Relaxed structures from a DFT study of an O vacancy near the interface of Al2O3 on Al0.25Ga0.75N(0001)

They can include metastable forms and reference structures, such as a clean host or a free molecule. Learned potentials proposed many of the starting structures, and made any amorphous part.

A periodic cell (Al71Ga56H4N75O78, charge +1, net moment 1 μB), relaxed in HSE06:
284
Lattice="11.4785 0 0 -0.4415 11.47 0 -0.3357 -0.4538 23.5157" pbc="T T T"
N 3.508 0.919 0.025
N 5.612 3.21 0.044
N 2.571 4.011 0.113
N 10.997 4.806 0.146
N 7.896 5.52 0.078
N 0.825 10.119 0.06
N 0.383 1.7 0.22
N 8.768 2.416 0.196
N 4.742 6.322 0.179
N 6.946 8.628 0.176
N 3.967 9.369 0.23
N 6.557 0.194 0.327
N 1.763 7.102 0.273
N 10.076 7.86 0.322
N 9.134 10.934 0.346
Al 5.199 1.48 0.742
Ga 2.197 2.205 0.748
Ga 7.397 3.744 0.712
Ga 10.513 3.021 0.793
Ga 4.35 4.504 0.77
Ga 1.266 5.275 0.818
Ga 9.617 6.023 0.83
Ga 6.569 6.794 0.768
Al 3.516 7.604 0.832
Ga 2.583 10.643 0.769
Ga 10.975 11.355 0.823
Al 8.306 0.732 0.905
Ga 0.384 8.374 0.855
Ga 8.691 9.103 0.905
Al 5.685 9.862 0.86
N 5.179 1.407 2.675
N 2.163 2.18 2.711
N 10.529 2.978 2.733
N 7.408 3.735 2.696
N 4.328 4.501 2.722
N 6.535 6.808 2.725
N 3.412 7.573 2.72
N 5.667 9.9 2.744
N 2.561 10.679 2.721
N 8.249 0.688 2.777
N 1.258 5.31 2.763
N 9.628 6.021 2.774
N 0.406 8.316 2.792
N 8.735 9.093 2.819
N 10.958 11.377 2.762
Al 6.507 0.187 3.347
Al 3.45 0.938 3.345
Ga 5.647 3.204 3.328
Ga 4.764 6.296 3.348
Ga 3.878 9.374 3.349
Ga 0.375 1.7 3.372
Ga 8.743 2.48 3.369
Ga 2.563 3.984 3.355
Ga 10.965 4.756 3.395
Ga 7.841 5.514 3.361
Al 1.696 7.054 3.374
Ga 10.081 7.814 3.391
Ga 6.959 8.585 3.406
Ga 0.818 10.121 3.405
Ga 9.17 10.891 3.403
N 6.513 0.17 5.246
N 3.401 0.891 5.258
N 0.309 1.714 5.324
N 8.776 2.469 5.323
N 5.64 3.207 5.282
N 2.541 3.971 5.302
N 10.925 4.701 5.349
N 7.808 5.537 5.312
N 4.79 6.308 5.304
N 1.662 7.031 5.27
N 10.034 7.831 5.337
N 3.836 9.381 5.297
N 0.823 10.12 5.347
N 6.981 8.555 5.356
N 9.166 10.83 5.353
Ga 8.275 0.67 5.93
Ga 5.17 1.42 5.906
Ga 2.093 2.184 5.95
Ga 7.408 3.727 5.921
Ga 4.316 4.501 5.893
Ga 9.599 6.019 5.926
Al 6.524 6.796 5.909
Ga 3.424 7.576 5.912
Ga 0.345 8.319 5.94
Al 8.727 9.073 5.931
Ga 5.624 9.86 5.923
Al 2.548 10.623 5.927
Ga 11.384 -0.092 5.964
Al 10.497 2.95 5.951
Ga 1.22 5.251 5.952
N 4.253 4.477 7.833
N 6.517 6.78 7.795
N 8.734 9.071 7.824
N 2.555 10.588 7.827
N -0.076 -0.074 7.92
N 8.258 0.681 7.891
N 5.142 1.424 7.857
N 2.04 2.208 7.926
N 10.476 2.887 7.862
N 7.418 3.679 7.874
N 1.234 5.213 7.925
N 9.599 5.991 7.868
N 3.413 7.603 7.859
N 0.332 8.296 7.888
N 5.565 9.852 7.875
Ga 5.606 3.212 8.439
Ga 4.736 6.285 8.408
Ga 6.943 8.587 8.434
Ga 6.473 0.169 8.519
Ga 3.379 0.9 8.512
Al 0.306 1.668 8.531
Al 8.724 2.424 8.458
Al 2.55 3.954 8.471
Ga 10.892 4.7 8.5
Ga 7.822 5.498 8.47
Ga 1.666 7.038 8.511
Ga 10.041 7.772 8.504
Al 3.831 9.348 8.478
Ga 0.798 10.074 8.529
Ga 9.172 10.857 8.485
N 8.735 2.43 10.348
N 4.733 6.257 10.319
N 5.569 3.236 10.378
N 2.612 3.96 10.379
N 7.783 5.488 10.427
N 6.911 8.64 10.367
N 3.809 9.363 10.377
N 9.177 10.832 10.427
N 6.41 0.166 10.495
N 3.331 0.863 10.483
N 0.255 1.652 10.48
N 10.85 4.668 10.475
N 1.662 7.007 10.486
N 10.033 7.724 10.457
N 0.831 10.019 10.495
Ga 7.366 3.667 10.91
Ga 1.206 5.184 10.886
Ga 8.247 0.634 11.05
Ga 2.041 2.206 11.034
Al 10.416 2.906 11.018
Al 4.342 4.542 10.956
Ga 6.464 6.814 10.957
Ga 3.463 7.543 11.029
Ga 8.707 9.061 10.99
Al 5.561 9.838 10.97
Ga 5.069 1.494 11.063
Ga 0.31 8.234 11.137
Al 2.531 10.573 11.121
Ga -0.541 11.25 11.131
Ga 9.51 5.971 11.168
H 8.353 0.616 12.579
O 4.715 4.766 12.694
O 1.124 5.007 12.726
O 6.551 7.224 12.738
O 5.286 9.695 12.688
O 4.581 2.139 12.847
O 7.268 3.246 12.772
O 3.788 7.298 12.838
O 8.99 8.883 12.82
O 1.756 2.419 12.923
O 10.325 3.018 12.864
O -0.29 10.633 12.926
O 2.592 10.784 12.938
O 8.964 6.022 13.034
O 0.157 7.854 13.059
Al 5.629 3.454 13.511
Al 0.461 3.56 13.607
Al 8.09 7.564 13.564
Al 8.725 2.862 13.717
Al 5.227 8.114 13.688
Al 0.773 6.368 13.8
Al 4.233 10.634 13.783
Al 3.856 5.801 13.919
Al 10.498 9.164 13.883
Al 3.186 2.31 13.977
Al 1.074 11.142 14.098
O 5.674 0.381 14.464
O 8.626 1.278 14.555
O -0.416 5.284 14.612
O 2.279 6.235 14.72
O 0.295 0.803 14.847
O 3.601 3.841 14.81
Al 9.323 5.63 14.809
O 6.899 8.474 14.768
O 4.221 9.242 14.864
O 2.902 0.847 15.002
O 5.074 6.614 14.958
O 9.522 7.536 15.001
O 8.621 3.967 15.08
O 0.735 9.707 15.136
O 9.388 10.154 15.081
Al 10.089 0.406 15.168
O 5.991 3.51 15.209
Al 7.072 0.739 15.301
O 0.746 3.297 15.33
Al 7.964 9.428 15.838
Al 6.418 7.202 16.055
Al -0.09 4.664 16.338
Al 0.485 1.837 16.359
Al 4.53 3.898 16.409
O 7.158 10.874 16.424
Al 7.322 3.562 16.465
Al 2.327 6.324 16.48
Al 3.955 9.062 16.55
Al 3.321 0.762 16.727
O 10.27 1.241 16.697
O 9.668 5.626 16.742
O 6.948 1.768 16.752
O 2.46 8.091 16.754
Al 0.954 9.116 16.761
Al 9.619 7.414 16.914
O 0.724 6.03 16.979
O 7.954 8.097 17.005
O 5.252 8.008 17.224
O 3.789 10.736 17.25
O 3.989 2.326 17.272
O 3.368 5.158 17.312
O 10.777 8.745 17.269
O 1.634 0.889 17.434
O 6.019 4.447 17.43
O -0.093 3.289 17.538
O 8.611 3.625 17.786
Al 7.291 0.452 17.857
Al 9.744 2.315 17.988
O 1.558 9.765 18.365
Al 9.112 5.206 18.554
O 8.618 1.073 18.738
O 9.752 7.058 18.808
Al 1.547 -0.109 19.029
Al 5.073 7.65 18.952
Al 10.286 9.181 18.954
O 5.896 10.89 18.985
Al 3.616 2.389 19.057
O -0.588 10.891 19.129
O 2.212 3.533 19.196
Al 5.984 4.656 19.198
Al 2.978 5.252 19.192
Al 4.078 10.633 19.178
O 3.351 0.603 19.312
Al 0.362 3.391 19.343
O 3.75 8.8 19.262
O 8.717 10.013 19.268
O 10.721 4.823 19.414
O 4.697 5.983 19.377
O 1.73 6.568 19.366
O 10.791 1.96 19.463
Al 1.95 8.371 19.521
Al 9.945 0.354 19.638
O 7.636 5.165 19.646
O 5.03 3.215 19.681
Al -0.156 6.548 19.652
Al 7.081 9.76 19.716
O 6.484 8.157 19.794
O 0.111 8.397 19.942
O 1.604 -0.314 20.978
O 3.109 5.029 21.144
O 3.961 10.61 21.135
O 0.605 3.581 21.207
O 9.396 0.551 21.345
O 6.795 1.973 21.303
O 3.447 2.202 21.342
O 2.056 8.629 21.33
O 5.876 4.743 21.448
O 10.8 6.267 21.421
Al 5.357 2.885 21.543
O 9.005 3.769 21.496
O 7.213 9.785 21.496
Al 3.161 0.401 21.609
Al 7.673 5.099 21.56
O 8.031 6.918 21.607
O 4.84 7.619 21.587
O 10.047 9.221 21.632
Al 0.485 9.547 21.627
Al 6.642 8.072 21.74
Al 8.41 2.049 21.828
Al 2.293 3.576 21.753
Al 10.644 4.469 21.768
Al 4.508 5.859 21.819
Al 3.681 8.977 21.876
Al 9.66 7.478 22.011
Al 8.763 10.409 22.048
H 0.026 1.225 22.717
H 6.272 -0.268 22.82
H 1.391 6.666 22.77

A periodic cell (Al71Ga56H4N75O78, charge +1, net moment 1 μB), relaxed in HSE06:
284
Lattice="11.4785 0 0 -0.4415 11.47 0 -0.3357 -0.4538 23.5157" pbc="T T T"
N 3.502 0.916 0.003
N 5.602 3.205 0.032
N 2.566 4.004 0.098
N 7.89 5.515 0.079
N 0.816 10.108 0.065
N 0.374 1.693 0.213
N 8.76 2.414 0.189
N 10.985 4.8 0.153
N 4.731 6.315 0.209
N 6.937 8.615 0.176
N 3.962 9.358 0.234
N 6.551 0.186 0.319
N 1.756 7.095 0.275
N 10.064 7.851 0.326
N 9.124 10.927 0.344
Al 5.193 1.473 0.728
Ga 2.19 2.197 0.736
Ga 7.392 3.741 0.709
Ga 10.506 3.012 0.792
Ga 4.341 4.492 0.774
Ga 1.26 5.268 0.815
Ga 9.605 6.017 0.836
Ga 6.567 6.785 0.778
Al 3.504 7.6 0.845
Ga 2.577 10.639 0.761
Ga 10.966 11.349 0.819
Al 8.299 0.729 0.899
Ga 0.374 8.366 0.858
Ga 8.683 9.098 0.906
Al 5.68 9.855 0.857
N 5.176 1.407 2.662
N 2.161 2.179 2.699
N 10.528 2.977 2.729
N 7.405 3.735 2.691
N 4.324 4.499 2.721
N 6.533 6.807 2.73
N 3.407 7.574 2.727
N 5.666 9.899 2.74
N 2.559 10.68 2.713
N 8.247 0.689 2.77
N 1.257 5.309 2.758
N 9.626 6.021 2.777
N 0.403 8.315 2.793
N 8.732 9.093 2.818
N 10.955 11.377 2.756
Al 6.506 0.189 3.337
Al 3.449 0.94 3.336
Ga 5.645 3.202 3.323
Ga 4.761 6.296 3.347
Ga 3.875 9.376 3.347
Ga 0.374 1.699 3.366
Ga 8.742 2.481 3.363
Ga 2.56 3.982 3.352
Ga 10.965 4.755 3.392
Ga 7.84 5.514 3.362
Al 1.693 7.054 3.376
Ga 10.079 7.815 3.391
Ga 6.958 8.587 3.405
Ga 0.816 10.122 3.4
Ga 9.169 10.893 3.398
N 6.517 0.177 5.234
N 3.402 0.897 5.248
N 0.313 1.719 5.316
N 8.781 2.476 5.314
N 5.643 3.214 5.274
N 2.543 3.975 5.296
N 10.93 4.707 5.343
N 7.811 5.545 5.31
N 4.793 6.316 5.301
N 1.666 7.035 5.271
N 10.038 7.838 5.335
N 3.839 9.387 5.293
N 0.826 10.126 5.341
N 9.172 10.837 5.346
N 6.986 8.562 5.352
Ga 8.281 0.677 5.918
Ga 5.173 1.427 5.894
Ga 2.095 2.191 5.945
Al 10.503 2.956 5.945
Ga 7.413 3.733 5.913
Ga 4.317 4.509 5.885
Ga 9.606 6.026 5.919
Al 6.527 6.805 5.904
Ga 3.428 7.582 5.913
Ga 0.349 8.325 5.938
Al 8.733 9.082 5.928
Ga 5.629 9.867 5.912
Al 2.551 10.63 5.919
Ga 11.389 -0.084 5.964
Ga 1.224 5.255 5.952
N 5.149 1.437 7.841
N 4.256 4.493 7.821
N 6.522 6.798 7.788
N 8.745 9.085 7.821
N 2.562 10.597 7.815
N -0.064 -0.059 7.92
N 8.272 0.694 7.873
N 2.046 2.22 7.919
N 10.488 2.898 7.852
N 7.428 3.694 7.863
N 1.241 5.222 7.925
N 9.614 6.006 7.857
N 3.423 7.615 7.865
N 0.344 8.307 7.885
N 5.575 9.866 7.86
Al 8.738 2.436 8.446
Ga 5.611 3.229 8.417
Ga 7.835 5.519 8.449
Ga 4.747 6.292 8.408
Ga 6.953 8.605 8.426
Ga 6.488 0.184 8.493
Ga 3.383 0.91 8.495
Al 0.315 1.685 8.538
Al 2.559 3.963 8.469
Ga 10.896 4.708 8.498
Ga 1.672 7.045 8.511
Ga 10.053 7.785 8.501
Al 3.844 9.368 8.468
Ga 0.809 10.085 8.527
Ga 9.181 10.874 8.483
N 8.752 2.447 10.327
N 5.574 3.262 10.346
N 4.752 6.265 10.328
N 2.625 3.967 10.377
N 7.803 5.527 10.395
N 6.926 8.671 10.361
N 3.832 9.395 10.369
N 9.191 10.859 10.425
N 6.435 0.188 10.456
N 3.344 0.873 10.459
N 0.271 1.676 10.496
N 10.855 4.681 10.47
N 1.679 7.013 10.492
N 10.053 7.743 10.453
N 0.848 10.03 10.492
Ga 7.38 3.705 10.858
Ga 1.212 5.182 10.883
Ga 6.491 6.843 10.94
Ga 8.259 0.666 11.046
Ga 5.096 1.504 10.999
Ga 2.068 2.213 11.044
Al 10.413 2.923 11.048
Al 4.351 4.546 10.963
Ga 3.483 7.577 10.984
Ga 8.729 9.085 10.984
Al 5.583 9.88 10.961
Ga -0.083 -0.202 11.126
Ga 0.327 8.245 11.146
Al 2.543 10.596 11.117
Ga 9.525 5.989 11.157
H 8.312 0.645 12.581
O 7.271 3.388 12.678
O 4.67 4.749 12.738
O 1.116 4.952 12.717
O 6.599 7.274 12.72
O 5.336 9.804 12.695
O 4.642 2.073 12.775
O 3.861 7.425 12.795
O 9.04 8.913 12.811
O 10.312 3.023 12.89
O -0.265 10.641 12.912
O 2.594 10.819 12.936
O 1.844 2.383 12.958
O 9.003 6.059 13.021
O 0.202 7.841 13.07
Al 5.622 3.392 13.533
Al 0.49 3.485 13.612
Al 8.141 7.604 13.555
Al 5.323 8.221 13.674
Al 8.618 2.928 13.757
Al 3.963 5.987 13.825
Al 0.822 6.332 13.776
Al 4.216 10.655 13.802
Al 10.534 9.2 13.898
Al 3.305 2.133 13.973
Al 1.041 11.166 14.113
O 8.577 1.331 14.578
O -0.362 5.319 14.638
O 5.474 0.409 14.655
O 2.379 6.142 14.669
O 6.921 8.526 14.746
O 0.238 0.833 14.826
Al 9.396 5.672 14.786
O 4.236 9.237 14.846
O 6.527 2.905 14.947
O 4.01 3.514 14.887
O 5.147 6.668 14.926
O 2.821 0.78 15.049
O 9.499 7.535 14.997
O 8.703 4.062 15.103
O 0.687 9.7 15.126
O 9.383 10.186 15.071
Al 10.016 0.452 15.162
Al 6.888 1.07 15.327
O 0.802 3.307 15.349
Al 7.915 9.557 15.817
Al 6.451 7.27 16.065
Al -0.077 4.673 16.347
Al 0.472 1.828 16.36
Al 2.341 6.325 16.436
O 7.11 10.988 16.375
Al 7.373 3.498 16.453
Al 3.957 9.07 16.53
Al 4.334 3.805 16.604
O 10.255 1.257 16.704
O 2.465 8.088 16.689
Al 3.283 0.71 16.767
O 9.685 5.677 16.772
Al 0.936 9.092 16.751
O 0.749 6.054 16.945
Al 9.572 7.461 16.899
O 6.849 1.804 16.981
O 7.943 8.213 16.99
O 5.242 8.022 17.222
O 5.945 4.355 17.258
O 3.288 5.106 17.315
O 10.767 8.739 17.273
O 3.761 10.704 17.286
O 3.889 2.263 17.4
O 1.59 0.838 17.451
O -0.092 3.295 17.545
O 8.62 3.632 17.781
Al 7.286 0.415 17.881
Al 9.731 2.301 18.009
O 1.542 9.719 18.363
Al 9.105 5.229 18.529
O 8.625 1.047 18.756
O 9.719 7.1 18.837
Al 5.062 7.631 18.945
Al 1.522 -0.157 19.036
Al 10.257 9.144 18.966
O 5.885 10.84 19
Al 5.968 4.628 19.066
O -0.606 10.857 19.143
Al 3.578 2.34 19.208
O 2.191 3.53 19.247
Al 2.949 5.243 19.226
Al 4.073 10.59 19.195
O 4.691 5.945 19.286
O 3.731 8.759 19.28
O 8.703 9.996 19.294
O 3.319 0.54 19.368
Al 0.337 3.396 19.35
O 10.702 4.84 19.399
O 1.706 6.552 19.374
O 10.788 1.954 19.476
Al 1.932 8.35 19.541
O 7.585 5.158 19.586
Al 9.943 0.335 19.652
O 5.029 3.23 19.668
Al -0.184 6.552 19.669
Al 7.071 9.722 19.722
O 6.471 8.12 19.798
O 0.1 8.387 19.964
O 1.579 -0.348 20.991
O 3.961 10.574 21.147
O 0.578 3.594 21.215
O 3.111 5.035 21.15
O 6.794 1.973 21.291
O 3.424 2.195 21.281
O 2.043 8.602 21.348
O 9.39 0.54 21.356
O 10.783 6.259 21.432
Al 5.381 2.912 21.542
O 8.985 3.775 21.479
O 5.861 4.745 21.483
Al 7.648 5.091 21.539
O 7.197 9.759 21.502
Al 3.147 0.367 21.584
O 8.019 6.895 21.596
O 4.827 7.587 21.585
O 10.03 9.203 21.643
Al 0.466 9.522 21.637
Al 2.27 3.581 21.74
Al 6.629 8.047 21.743
Al 8.408 2.043 21.821
Al 10.621 4.47 21.786
Al 4.502 5.843 21.867
Al 3.671 8.948 21.882
Al 9.64 7.466 22.018
Al 8.747 10.394 22.046
H 0.012 1.215 22.71
H 6.266 -0.283 22.812
H 1.388 6.668 22.772

A periodic cell (Al71Ga56H4N75O78), relaxed in HSE06:
284
Lattice="11.4785 0 0 -0.4415 11.47 0 -0.3357 -0.4538 23.5157" pbc="T T T"
N 3.482 0.879 0.023
N 5.564 3.175 0.049
N 2.517 3.995 0.124
N 10.94 4.793 0.122
N 7.831 5.492 0.074
N 0.793 10.087 0.071
N 0.348 1.679 0.207
N 8.714 2.396 0.163
N 4.701 6.286 0.208
N 6.911 8.591 0.189
N 6.526 0.16 0.324
N 1.725 7.078 0.286
N 10.031 7.84 0.333
N 3.936 9.325 0.256
N 9.104 10.92 0.329
Al 5.163 1.453 0.733
Ga 2.175 2.175 0.727
Ga 7.338 3.716 0.691
Ga 10.467 3.003 0.756
Ga 4.308 4.462 0.77
Ga 1.212 5.251 0.808
Ga 9.56 5.997 0.812
Ga 6.528 6.762 0.781
Al 3.478 7.57 0.85
Ga 2.557 10.618 0.764
Ga 10.946 11.336 0.81
Al 8.274 0.715 0.885
Ga 0.346 8.349 0.857
Ga 8.656 9.092 0.9
Al 5.654 9.832 0.862
N 5.162 1.391 2.677
N 2.145 2.167 2.704
N 10.507 2.968 2.71
N 7.388 3.724 2.692
N 4.306 4.488 2.73
N 6.514 6.797 2.738
N 3.39 7.558 2.737
N 5.651 9.889 2.749
N 2.543 10.666 2.725
N 8.233 0.68 2.764
N 1.231 5.3 2.762
N 9.603 6.011 2.767
N 0.385 8.305 2.798
N 8.716 9.089 2.818
N 10.94 11.369 2.754
Al 6.494 0.18 3.339
Al 3.435 0.928 3.338
Ga 5.63 3.191 3.321
Ga 2.541 3.973 3.345
Ga 3.86 9.364 3.348
Ga 0.357 1.695 3.355
Ga 8.727 2.473 3.354
Ga 10.941 4.745 3.381
Ga 7.823 5.5 3.358
Ga 4.745 6.281 3.352
Al 1.675 7.042 3.376
Ga 10.06 7.804 3.382
Ga 6.945 8.577 3.405
Ga 0.801 10.114 3.399
Ga 9.156 10.888 3.394
N 6.519 0.177 5.242
N 3.401 0.896 5.256
N 0.309 1.721 5.314
N 8.78 2.475 5.314
N 5.642 3.212 5.28
N 2.541 3.974 5.299
N 10.925 4.705 5.342
N 7.808 5.542 5.313
N 4.792 6.314 5.31
N 1.664 7.034 5.275
N 10.033 7.837 5.335
N 3.838 9.386 5.3
N 0.823 10.127 5.345
N 9.17 10.839 5.347
N 6.986 8.562 5.357
Ga 8.283 0.68 5.925
Ga 5.173 1.427 5.899
Ga 2.094 2.19 5.944
Al 10.501 2.956 5.945
Ga 7.413 3.731 5.915
Ga 4.318 4.505 5.887
Ga 1.221 5.253 5.948
Ga 9.603 6.025 5.919
Al 6.529 6.805 5.907
Ga 3.429 7.582 5.914
Ga 0.347 8.327 5.934
Al 8.733 9.086 5.928
Ga 5.63 9.868 5.913
Al 2.55 10.63 5.925
Ga 11.388 -0.081 5.963
N 4.273 4.496 7.828
N 6.538 6.807 7.795
N 8.758 9.102 7.824
N 2.572 10.607 7.826
N -0.053 -0.048 7.922
N 8.287 0.707 7.885
N 5.162 1.443 7.852
N 2.059 2.227 7.923
N 10.5 2.906 7.858
N 7.441 3.699 7.87
N 1.256 5.228 7.925
N 9.623 6.013 7.862
N 3.439 7.624 7.868
N 0.355 8.318 7.883
N 5.59 9.878 7.862
Ga 5.628 3.234 8.432
Ga 4.762 6.299 8.41
Ga 6.967 8.619 8.432
Ga 6.505 0.193 8.505
Ga 3.398 0.922 8.51
Al 0.331 1.693 8.545
Al 8.753 2.449 8.462
Al 2.576 3.969 8.472
Ga 10.913 4.718 8.499
Ga 7.845 5.522 8.46
Ga 1.687 7.056 8.503
Ga 10.065 7.798 8.494
Al 3.863 9.38 8.471
Ga 0.816 10.097 8.535
Ga 9.199 10.889 8.497
N 8.782 2.473 10.349
N 4.78 6.278 10.331
N 5.605 3.268 10.366
N 2.659 3.978 10.38
N 7.822 5.535 10.41
N 10.076 7.768 10.441
N 6.953 8.699 10.366
N 3.866 9.416 10.371
N 9.225 10.89 10.444
N 6.468 0.208 10.47
N 3.37 0.893 10.48
N 0.303 1.692 10.501
N 10.887 4.702 10.473
N 1.708 7.034 10.478
N 0.863 10.049 10.502
Ga 7.402 3.716 10.907
Ga 1.248 5.203 10.876
Ga 6.517 6.867 10.947
Ga 5.126 1.516 11.029
Al 4.388 4.559 10.975
Ga 3.512 7.598 10.977
Ga 8.761 9.113 10.99
Al 5.61 9.904 10.989
Ga 8.29 0.689 11.065
Ga 2.089 2.234 11.064
Al 10.458 2.943 11.056
Ga 9.553 6.019 11.142
Ga 0.353 8.26 11.137
Al 2.566 10.604 11.118
Ga -0.048 -0.176 11.178
H 8.339 0.701 12.607
O 7.308 3.359 12.734
O 4.736 4.749 12.74
O 1.209 4.998 12.706
O 6.64 7.34 12.71
O 5.376 9.884 12.732
O 4.728 2.025 12.844
O 3.909 7.469 12.777
O 9.101 8.979 12.813
O 10.393 3.026 12.89
O 2.626 10.787 12.917
O 1.87 2.427 12.987
O 9.058 6.152 12.985
O 0.265 7.883 13.045
O -0.212 10.744 12.985
Al 8.183 7.675 13.546
Al 5.675 3.385 13.629
Al 0.531 3.584 13.669
Al 5.374 8.262 13.713
Al 8.721 2.916 13.758
Al 4.022 6.022 13.794
Al 0.906 6.388 13.76
Al 4.207 10.704 13.824
Al 10.603 9.232 13.936
Al 3.318 2.154 13.983
Al 1.151 11.173 14.205
O 8.688 1.358 14.647
O -0.282 5.334 14.573
Al 9.487 5.767 14.724
O 2.448 6.178 14.655
O 5.534 0.412 14.811
O 4.124 3.527 14.847
O 7.001 8.519 14.765
O 5.174 6.72 14.891
O 4.289 9.283 14.866
O 3.075 0.7 15.011
O 8.866 4.142 14.978
O 9.619 7.601 14.98
O 0.427 0.801 15.074
O 6.668 2.957 15.098
O 0.751 9.657 15.123
O 9.47 10.214 15.095
Al 10.15 0.469 15.264
Al 7.026 1.131 15.442
O 0.849 3.346 15.407
Al 8 9.555 15.836
Al 6.583 7.096 16.053
Al 7.432 4.264 16.215
Al -0.074 4.747 16.344
Al 4.496 0.745 16.357
Al 2.377 6.36 16.424
O 7.272 11.037 16.383
Al 0.549 1.925 16.567
Al 4.316 3.835 16.597
Al 4.067 9.014 16.555
O 9.762 5.698 16.743
O 2.534 8.11 16.722
O 10.303 1.301 16.786
Al 1.005 9.109 16.771
O 0.753 6.17 16.854
Al 9.655 7.477 16.913
O 6.128 1.33 17.037
O 8.04 8.23 17
O 3.788 2.245 17.148
O 5.327 7.919 17.216
O 5.875 4.336 17.287
O 3.249 5.105 17.299
O 10.824 8.775 17.302
O 3.95 10.646 17.293
O -0.195 3.42 17.556
O 8.495 3.726 17.633
Al 7.152 0.282 17.919
O 1.495 1.325 18.015
Al 9.59 2.396 17.953
O 1.56 9.799 18.37
Al 9.054 5.255 18.539
O 8.471 1.107 18.643
Al 3.256 2.226 18.834
O 9.714 7.079 18.83
Al 5.064 7.567 18.934
Al 10.285 9.237 18.96
Al 1.519 -0.088 19.109
Al 5.863 4.525 19.088
O 5.897 10.693 19.077
O 2.093 3.586 19.232
O 8.685 10.023 19.235
Al 4.074 10.553 19.211
O -0.64 10.941 19.182
Al 0.261 3.363 19.342
Al 2.907 5.217 19.255
O 4.628 5.911 19.32
O 3.733 8.715 19.264
O 1.663 6.557 19.36
O 3.387 0.511 19.475
O 10.528 2.073 19.48
O 10.623 4.838 19.489
Al 1.929 8.358 19.529
Al 9.829 0.4 19.566
O 4.763 3.171 19.567
O 7.514 5.096 19.585
Al -0.207 6.565 19.69
Al 7.103 9.594 19.72
O 6.478 8.007 19.814
O 0.092 8.422 19.95
O 1.57 -0.357 21.026
O 6.697 1.992 21.241
O 0.525 3.524 21.224
O 3.023 5.035 21.185
O 3.968 10.517 21.191
O 9.276 0.527 21.294
O 2.028 8.578 21.346
O 3.377 2.186 21.441
Al 5.205 2.84 21.436
O 5.775 4.67 21.426
O 8.918 3.759 21.488
Al 7.575 5.037 21.515
O 10.79 6.281 21.455
O 7.222 9.668 21.494
Al 3.167 0.361 21.555
O 8.001 6.836 21.61
O 4.807 7.551 21.608
O 10.012 9.191 21.637
Al 0.457 9.511 21.636
Al 10.572 4.46 21.719
Al 8.315 2.033 21.783
Al 2.22 3.547 21.753
Al 6.608 7.987 21.756
Al 4.452 5.805 21.853
Al 3.652 8.911 21.903
Al 9.61 7.454 22.022
Al 8.732 10.39 22.023
H 0.005 1.204 22.704
H 6.219 -0.312 22.815
H 1.36 6.648 22.783
